Relaxed structures: R-3 SbI3(10-11) on P42/mnm ZnF2(110)

2 cells of SbI3(10-11) on 5 of ZnF2(110), with [1-210] along [1-11]; the film is strained by +0.4% and −4.0% in the plane and +1.7% along its normal. The learned potential PET-MAD placed the film on the substrate, for up to three pairs of terminations. DFT then relaxed up to 6 Å on each side of the interface, with the rest of the substrate held and the rest of the film rigid, and the same atoms of each slab alone.

The interface (120 F, 36 I, 12 Sb and 60 Zn atoms), relaxed in r2SCAN+rVV10:
228
Lattice="3.132 6.6227 0 -12.5281 6.6227 0 0 0 51.2" pbc="T T F"
F -12.527 6.622 6.508
F -9.395 6.622 6.508
F -6.262 6.622 6.508
F -3.13 6.622 6.508
F 0.002 6.622 6.508
Zn -10.96 6.626 7.645
Zn -7.828 6.626 7.645
Zn -4.696 6.626 7.645
Zn -1.564 6.626 7.645
Zn 1.568 6.626 7.645
F -1.562 2.089 7.664
F -7.828 4.542 7.676
F -4.696 4.542 7.676
F -1.564 4.542 7.676
F 1.568 4.542 7.676
F -10.958 8.712 7.664
F -7.826 8.712 7.664
F -4.694 8.712 7.664
F -1.562 8.712 7.664
F -7.828 11.164 7.676
Zn -6.26 3.315 7.879
Zn -3.128 3.315 7.879
Zn 0.004 3.315 7.879
Zn -9.392 9.938 7.879
Zn -6.26 9.938 7.879
F 0 0.009 9.08
F -9.396 6.632 9.08
F -6.264 6.632 9.08
F -3.132 6.632 9.08
F 0 6.632 9.08
F -3.131 3.308 9.844
F 0.001 3.308 9.844
F -9.395 9.93 9.844
F -6.263 9.93 9.844
F -3.131 9.93 9.844
Zn 0.001 -0.001 11.076
F -1.564 1.308 11.124
F -7.828 5.313 11.121
F -4.696 5.313 11.121
F -1.564 5.313 11.121
F 1.568 5.313 11.121
Zn -9.395 6.622 11.076
Zn -6.263 6.622 11.076
Zn -3.131 6.622 11.076
Zn 0.001 6.622 11.076
F -10.96 7.931 11.124
F -7.828 7.931 11.124
F -4.696 7.931 11.124
F -1.564 7.931 11.124
F -7.828 11.936 11.121
Zn -4.697 3.31 11.158
Zn -1.565 3.31 11.158
Zn -10.961 9.933 11.158
Zn -7.829 9.933 11.158
Zn -4.697 9.933 11.158
F -6.264 3.311 12.423
F -3.132 3.311 12.423
F 0 3.311 12.423
F -9.396 9.934 12.423
F -6.264 9.934 12.423
F 0 0 13.123
F -9.396 6.623 13.123
F -6.264 6.623 13.123
F -3.132 6.623 13.123
F 0 6.623 13.123
F -1.566 2.005 14.429
Zn -6.264 3.311 14.429
Zn -3.132 3.311 14.429
Zn 0 3.311 14.429
F -7.83 4.617 14.429
F -4.698 4.617 14.429
F -1.566 4.617 14.429
F 1.566 4.617 14.429
Zn -10.962 6.623 14.429
Zn -7.83 6.623 14.429
Zn -4.698 6.623 14.429
Zn -1.566 6.623 14.429
Zn 1.566 6.623 14.429
F -10.962 8.628 14.429
F -7.83 8.628 14.429
F -4.698 8.628 14.429
F -1.566 8.628 14.429
Zn -9.396 9.934 14.429
Zn -6.264 9.934 14.429
F -7.83 11.24 14.429
F 0 0 15.735
F -9.396 6.623 15.735
F -6.264 6.623 15.735
F -3.132 6.623 15.735
F 0 6.623 15.735
F -6.264 3.311 16.434
F -3.132 3.311 16.434
F 0 3.311 16.434
F -9.396 9.934 16.434
F -6.264 9.934 16.434
Zn 0 0 17.74
F -1.566 1.306 17.74
Zn -4.698 3.311 17.74
Zn -1.566 3.311 17.74
Zn 1.566 3.311 17.74
F -7.83 5.317 17.74
F -4.698 5.317 17.74
F -1.566 5.317 17.74
F 1.566 5.317 17.74
Zn -9.396 6.623 17.74
Zn -6.264 6.623 17.74
Zn -3.132 6.623 17.74
Zn 0 6.623 17.74
F -10.962 7.929 17.74
F -7.83 7.929 17.74
F -4.698 7.929 17.74
F -1.566 7.929 17.74
Zn -7.83 9.934 17.74
Zn -4.698 9.934 17.74
F -7.83 11.94 17.74
F -6.264 3.311 19.046
F -3.132 3.311 19.046
F 0 3.311 19.046
F -9.396 9.934 19.046
F -6.264 9.934 19.046
F 0 0 19.745
F -9.396 6.623 19.745
F -6.264 6.623 19.745
F -3.132 6.623 19.745
F 0 6.623 19.745
F -1.567 2.025 21.004
Zn -10.943 6.621 21.041
Zn -7.845 6.623 21.029
Zn -4.69 6.625 21.02
Zn 1.569 6.635 20.962
F -10.953 8.617 21.009
F -7.842 8.624 21.03
F -4.696 8.625 21.019
F -1.577 8.621 21.03
Zn -3.136 3.311 21.075
Zn 0.005 3.305 21.077
F -7.835 4.622 21.071
F -4.705 4.621 21.065
F -1.56 4.63 21.076
F 1.57 4.618 21.086
Zn -1.588 6.624 21.053
Zn -9.402 9.926 21.082
Zn -6.267 9.925 21.073
Zn -3.135 9.93 21.08
F -7.841 11.243 21.081
F -0.017 0.068 22.294
F -6.268 6.652 22.319
F 0.041 6.696 22.282
F -9.392 6.649 22.401
F -3.168 6.643 22.386
F 0.036 3.182 23.068
F -3.155 3.257 23.067
F -9.434 9.831 23.095
F -6.268 9.845 23.057
F -3.133 9.876 23.084
F -1.498 5.319 24.1
Zn 0 0.02 24.231
Zn 0.024 6.611 24.22
F -7.909 11.943 24.217
Zn -6.279 6.61 24.258
Zn -1.572 3.306 24.437
F -7.795 5.32 24.407
F 1.587 5.398 24.444
Zn -9.431 6.531 24.414
Zn -3.119 6.534 24.402
F -1.528 7.819 24.432
Zn -7.868 9.885 24.448
F -1.552 1.236 24.534
Zn -4.71 3.255 24.497
F -4.752 5.329 24.478
F -4.707 7.803 24.525
Zn -10.961 9.926 24.512
Zn -4.682 9.874 24.468
F -10.996 7.848 24.571
F -7.854 7.805 24.562
F -3.124 3.233 25.632
F -0.02 3.517 25.613
F -6.29 9.844 25.57
F -3.136 9.911 25.681
F -9.394 10.06 25.695
I -2.261 6.002 27.066
I -9.686 5.908 27.222
I -0.55 1.695 28.011
I -5.313 8.479 28.08
Sb -9.143 12.121 28.4
Sb -4.664 5.611 28.526
I -4.306 2.601 29.065
I -8.969 9.137 29.191
I 0.537 5.331 29.975
I -7.306 5.396 30.311
Sb 0.95 2.549 30.549
Sb -3.741 9.195 30.571
I -11.233 5.993 30.97
I -3.353 6.027 30.98
I -1.673 2.322 32.204
I -6.351 8.921 32.217
I -5.44 2.91 33.163
I -10.137 9.532 33.163
I -8.469 5.813 34.258
I -0.639 5.813 34.258
Sb -0.212 2.886 34.743
Sb -4.91 9.509 34.743
I -12.266 6.539 35.321
I -4.436 6.539 35.321
I -2.771 2.811 36.279
I -7.469 9.433 36.279
Sb -6.991 6.466 36.863
Sb 0.839 6.466 36.863
I -6.569 3.537 37.349
I 1.261 3.538 37.349
I -9.592 6.443 38.443
I -1.763 6.443 38.443
I -0.826 0.471 39.412
I -5.524 7.093 39.412
I -3.841 3.373 40.583
I -8.539 9.996 40.583
Sb -8.126 6.785 41.048
Sb -0.296 6.785 41.048
I 0.154 4.02 41.419
I -4.544 10.642 41.419
I -10.738 6.893 42.508
I -2.908 6.893 42.508
Sb -2.729 3.874 43.107
Sb -7.427 10.496 43.107
I -6.716 7.59 43.631
I 1.114 7.59 43.631
I -4.992 3.894 44.686
I -9.69 10.517 44.686

The strained slab of R-3 SbI3(10-11) alone (36 I and 12 Sb atoms), relaxed in r2SCAN+rVV10:
48
Lattice="3.132 6.6227 0 -12.5281 6.6227 0 0 0 32" pbc="T T F"
I -10.038 5.428 7.119
I -2.208 5.429 7.121
I -0.495 1.715 8.178
I -5.196 8.336 8.18
Sb -4.466 5.444 8.706
Sb -9.164 12.067 8.704
I -4.304 2.415 9.306
I -9 9.038 9.305
I -7.35 5.296 10.383
I 0.48 5.295 10.381
Sb 0.92 2.527 10.765
Sb -3.779 9.15 10.765
I -11.182 5.94 11.229
I -3.349 5.94 11.231
I -1.676 2.225 12.412
I -6.374 8.846 12.413
I -10.143 9.494 13.358
I -2.313 9.494 13.358
I -8.474 5.775 14.454
I -0.644 5.775 14.454
Sb -0.218 2.848 14.939
Sb -4.916 9.47 14.939
I -12.271 6.501 15.517
I -4.441 6.501 15.517
I -2.776 2.773 16.475
I -7.474 9.395 16.475
Sb -6.996 6.428 17.059
Sb 0.834 6.428 17.059
I -6.574 3.499 17.545
I 1.256 3.499 17.545
I -9.598 6.405 18.639
I -1.768 6.405 18.639
I -5.529 7.055 19.608
I 2.301 7.055 19.608
I -3.846 3.335 20.778
I -8.544 9.958 20.778
Sb -8.131 6.747 21.244
Sb -0.301 6.747 21.244
I 0.149 3.981 21.614
I -4.549 10.604 21.614
I -10.743 6.855 22.703
I -2.913 6.855 22.703
Sb -2.734 3.835 23.303
Sb -7.432 10.458 23.303
I -6.722 7.552 23.827
I 1.108 7.552 23.827
I -4.997 3.856 24.881
I -9.695 10.479 24.881

The interface (120 F, 36 I, 12 Sb and 60 Zn atoms), relaxed in r2SCAN+rVV10:
228
Lattice="3.132 6.6227 0 -12.5281 6.6227 0 0 0 53.76" pbc="T T F"
F -12.527 6.622 6.892
F -9.395 6.622 6.892
F -6.262 6.622 6.892
F -3.13 6.622 6.892
F 0.002 6.622 6.892
F -1.562 2.089 8.048
Zn -10.96 6.626 8.029
Zn -7.828 6.626 8.029
Zn -4.696 6.626 8.029
Zn -1.564 6.626 8.029
Zn 1.568 6.626 8.029
F -10.958 8.712 8.048
F -7.826 8.712 8.048
F -4.694 8.712 8.048
F -1.562 8.712 8.048
F -7.828 4.542 8.06
F -4.696 4.542 8.06
F -1.564 4.542 8.06
F 1.568 4.542 8.06
F -7.828 11.164 8.06
Zn -6.26 3.315 8.263
Zn -3.128 3.315 8.263
Zn 0.004 3.315 8.263
Zn -9.392 9.938 8.263
Zn -6.26 9.938 8.263
F 0 0.009 9.464
F -9.396 6.632 9.464
F -6.264 6.632 9.464
F -3.132 6.632 9.464
F 0 6.632 9.464
F -3.131 3.308 10.228
F 0.001 3.308 10.228
F -9.395 9.93 10.228
F -6.263 9.93 10.228
F -3.131 9.93 10.228
Zn 0.001 -0.001 11.46
F -1.564 1.308 11.508
Zn -4.697 3.31 11.541
Zn -1.565 3.31 11.541
F -7.828 5.313 11.505
F -4.696 5.313 11.505
F -1.564 5.313 11.505
F 1.568 5.313 11.505
Zn -9.395 6.622 11.46
Zn -6.263 6.622 11.46
Zn -3.131 6.622 11.46
Zn 0.001 6.622 11.46
F -10.96 7.931 11.508
F -7.828 7.931 11.508
F -4.696 7.931 11.508
F -1.564 7.931 11.508
Zn -10.961 9.933 11.541
Zn -7.829 9.933 11.541
Zn -4.697 9.933 11.541
F -7.828 11.936 11.505
F -6.264 3.311 12.807
F -3.132 3.311 12.807
F 0 3.311 12.807
F -9.396 9.934 12.807
F -6.264 9.934 12.807
F 0 0 13.506
F -9.396 6.623 13.506
F -6.264 6.623 13.506
F -3.132 6.623 13.506
F 0 6.623 13.506
F -1.566 2.005 14.812
Zn -6.264 3.311 14.812
Zn -3.132 3.311 14.812
Zn 0 3.311 14.812
F -7.83 4.617 14.812
F -4.698 4.617 14.812
F -1.566 4.617 14.812
F 1.566 4.617 14.812
Zn -10.962 6.623 14.812
Zn -7.83 6.623 14.812
Zn -4.698 6.623 14.812
Zn -1.566 6.623 14.812
Zn 1.566 6.623 14.812
F -10.962 8.628 14.812
F -7.83 8.628 14.812
F -4.698 8.628 14.812
F -1.566 8.628 14.812
Zn -9.396 9.934 14.812
Zn -6.264 9.934 14.812
F -7.83 11.24 14.812
F 0 0 16.118
F -9.396 6.623 16.118
F -6.264 6.623 16.118
F -3.132 6.623 16.118
F 0 6.623 16.118
F -6.264 3.311 16.818
F -3.132 3.311 16.818
F 0 3.311 16.818
F -9.396 9.934 16.818
F -6.264 9.934 16.818
Zn 0 0 18.124
F -1.566 1.306 18.124
Zn -4.698 3.311 18.124
Zn -1.566 3.311 18.124
Zn 1.566 3.311 18.124
F -7.83 5.317 18.124
F -4.698 5.317 18.124
F -1.566 5.317 18.124
F 1.566 5.317 18.124
Zn -9.396 6.623 18.124
Zn -6.264 6.623 18.124
Zn -3.132 6.623 18.124
Zn 0 6.623 18.124
F -10.962 7.929 18.124
F -7.83 7.929 18.124
F -4.698 7.929 18.124
F -1.566 7.929 18.124
Zn -7.83 9.934 18.124
Zn -4.698 9.934 18.124
F -7.83 11.94 18.124
F -6.264 3.311 19.43
F -3.132 3.311 19.43
F 0 3.311 19.43
F -9.396 9.934 19.43
F -6.264 9.934 19.43
F 0 0 20.129
F -9.396 6.623 20.129
F -6.264 6.623 20.129
F -3.132 6.623 20.129
F 0 6.623 20.129
F -1.566 2.004 21.441
F -7.829 4.625 21.437
F -4.7 4.62 21.43
F -1.561 4.624 21.437
F 1.565 4.632 21.428
Zn -10.966 6.624 21.351
Zn -7.818 6.622 21.423
Zn -4.706 6.624 21.393
Zn -1.552 6.626 21.406
Zn 1.553 6.628 21.416
F -10.965 8.636 21.427
F -7.835 8.618 21.433
F -4.7 8.628 21.428
F -1.557 8.623 21.432
F -7.833 11.237 21.425
Zn -3.132 3.317 21.474
Zn 0.003 3.318 21.475
Zn -9.398 9.936 21.472
Zn -6.267 9.933 21.467
Zn -3.131 9.932 21.469
F -12.509 6.623 22.688
F -9.435 6.633 22.671
F -6.243 6.627 22.748
F -3.132 6.624 22.682
F 0.005 6.622 22.764
F -3.126 3.325 23.474
F 0.02 3.331 23.477
F -6.283 9.92 23.462
F -3.123 9.92 23.462
F -9.41 9.965 23.475
Zn -12.509 6.632 24.627
Zn -9.417 6.632 24.611
Zn -3.132 6.629 24.621
F -7.892 5.353 24.661
Zn -6.271 6.619 24.741
F -7.878 7.881 24.707
F -1.505 1.269 24.805
F -4.667 5.378 24.84
F -1.585 5.396 24.846
Zn 0.024 6.649 24.761
F -1.595 7.884 24.804
Zn -4.693 3.319 24.904
Zn -1.558 3.332 24.877
Zn 1.576 3.33 24.912
F 1.617 5.395 24.854
F -10.963 7.867 24.9
F -4.676 7.859 24.873
Zn -7.837 9.931 24.884
Zn -4.698 9.924 24.855
F -7.828 12.017 24.895
F -6.278 3.319 26.04
F -6.26 9.927 26.037
F -3.116 3.318 26.061
F 0.002 3.332 26.058
F -9.383 9.934 26.07
I -7.1 6.365 27.436
I -0.182 6.75 27.61
I -1.15 3.335 29.181
I -5.758 9.861 29.215
Sb 1.951 7.075 29.456
Sb -5.502 6.968 29.663
I -9.661 10.633 30.037
I -4.906 3.926 30.224
I -7.775 6.932 31.287
I 0.025 6.966 31.452
Sb 0.528 3.734 31.76
Sb -4.244 10.364 31.813
I -11.625 7.54 32.06
I -3.859 7.579 32.402
I -2.141 3.849 33.379
I -6.898 10.493 33.375
I -5.906 4.453 34.335
I 1.924 4.453 34.335
I -8.936 7.356 35.43
I -1.106 7.356 35.43
Sb -0.679 4.429 35.915
Sb -5.377 11.052 35.915
I -0.204 1.46 36.493
I -4.902 8.082 36.493
I -3.237 4.354 37.451
I -7.936 10.976 37.451
Sb -7.458 8.009 38.035
Sb 0.372 8.009 38.035
I -7.036 5.08 38.521
I 0.794 5.081 38.521
I -10.059 7.987 39.615
I -2.229 7.987 39.615
I -1.293 2.014 40.584
I -5.991 8.636 40.584
I -4.367 4.936 41.568
I -9.065 11.559 41.568
Sb -3.958 2.19 42.14
Sb -8.656 8.812 42.14
I -8.143 5.636 42.88
I -0.313 5.636 42.88
I -11.156 8.603 43.696
I -3.326 8.603 43.696
Sb -10.456 5.643 44.456
Sb -2.626 5.643 44.456
I -2.441 2.679 44.787
I -7.139 9.302 44.787
I -9.281 6.216 46.877
I -1.451 6.216 46.877

The strained slab of R-3 SbI3(10-11) alone (36 I and 12 Sb atoms), relaxed in r2SCAN+rVV10:
48
Lattice="3.132 6.6227 0 -12.5281 6.6227 0 0 0 33.6" pbc="T T F"
I -6.662 6.272 6.905
I 1.168 6.27 6.906
I -0.997 3.176 8.989
I -5.694 9.8 8.989
Sb -5.493 6.845 9.329
Sb 2.337 6.843 9.33
I -4.818 3.878 10.077
I -9.517 10.498 10.077
I -7.821 6.838 10.884
I 0.009 6.837 10.884
Sb 0.51 3.674 11.652
Sb -4.188 10.299 11.652
I -11.615 7.537 12.2
I -3.785 7.538 12.2
I -2.148 3.83 13.194
I -6.846 10.453 13.194
I -5.914 4.496 14.163
I 1.916 4.496 14.163
I -8.943 7.4 15.258
I -1.113 7.4 15.258
Sb -0.687 4.473 15.743
Sb -5.385 11.095 15.743
I -0.212 1.503 16.321
I -4.91 8.126 16.321
I -3.245 4.397 17.279
I -7.943 11.02 17.279
Sb -7.465 8.052 17.863
Sb 0.365 8.052 17.863
I -7.043 5.124 18.349
I 0.787 5.124 18.349
I -10.067 8.03 19.443
I -2.237 8.03 19.443
I -1.3 2.058 20.412
I -5.998 8.68 20.412
I -4.374 4.98 21.396
I -9.072 11.603 21.396
Sb -3.965 2.233 21.968
Sb -8.663 8.856 21.968
I -8.15 5.68 22.709
I -0.32 5.68 22.709
I -11.164 8.647 23.524
I -3.334 8.647 23.524
Sb -10.463 5.687 24.284
Sb -2.633 5.687 24.284
I -2.449 2.723 24.615
I -7.147 9.346 24.615
I -9.289 6.26 26.705
I -1.459 6.26 26.705
